Tetragonal Rb2CdGeTe4 from first principles

Rb2CdGeTe4 was derived from Cs2CdGeTe4 (I-42m; itself a constructed crystal) by replacing Cs by Rb.

How was it computed?
VASP relaxed the cell in HSE06, with PBE PAW potentials (Ge_d, Rb_sv, Cd, Te_GW), a 500 eV cutoff, Gaussian smearing of 0.02 eV, 25% exact exchange screened at 0.2 1/Å, and energies, forces and stresses corrected to twice the k-points along each axis by r2SCAN's change. That geometry also served for G0W0@PBEsol (VASP).

Computing times, on virtual CPUs of a shared Intel Xeon server
Method | k-points | One run
HSE06 (VASP) | 3×3×3 | 6.8 min on 4 CPUs
r2SCAN (VASP) | 5×5×5 | 5.4 min on 1 CPU
SCAN (VASP) | 5×5×5 | 6.2 min on 1 CPU
rMGGAC (VASP) | 5×5×5 | 8.3 min on 2 CPUs
CAM-B3LYP (VASP) | 3×3×3 | 4.8 min on 4 CPUs
G0W0@PBEsol (VASP) | 2×2×2 | 9.4 min on 16 CPUs
evGW0@PBEsol (VASP) | 2×2×2 | 28 min on 16 CPUs
One run is the wall time to compute the 8-atom cell from scratch, at fixed geometry with those k-points, plus any analysis of its bands, orbitals and charges, which differs between methods. Semilocal runs correct the energies, forces and stresses of HSE06 (VASP) for a coarse k-mesh, and a single run's time leaves them out.

The G0W0@PBEsol gap is rough, as its basis and k-mesh aren't fully converged. Spin-orbit coupling is left out of the properties listed below, though the crystal holds Te.

Where are the atoms?
The crystal is tetragonal (I-42m). Its primitive cell in POSCAR format:
Rb2CdGeTe4
1.0
-4.4693 4.4693 3.6831
4.4693 -4.4693 3.6831
4.4693 4.4693 -3.6831
Ge Cd Te Rb
1 1 4 2
Direct
0.5 0.5 0
0 0 0
0.8829 0.8829 0.3213
0.4384 0.1171 0
0.5616 0.5616 0.6787
0.1171 0.4384 0
0 0.5 0.5
0.5 0 0.5

What does the calculation predict?
Property | HSE06 | G0W0@PBEsol
Band gap (eV) | 1.52 | 1.71
Formation energy (eV/atom) | −0.703 | n/a
Volume per atom (Å³) | 36.79 | n/a
Harmonic-mean electron mass (m_e) | 0.378 | n/a

In HSE06 the gap is indirect. The self-consistent evGW0@PBEsol in the program VASP gives a band gap of 1.90 eV. CAM-B3LYP typically makes a semiconductor's gap 2.5 eV too wide. The hybrid CAM-B3LYP in the program VASP disagrees on the band gap, giving 4.02 eV. PBEsol in the program GPAW disagrees on the band gap, giving 0.50 eV.

What is known of its stability?
At 0 K, the machine-learned potential MACE-MPA-0 finds no imaginary vibration in a supercell of 64 atoms.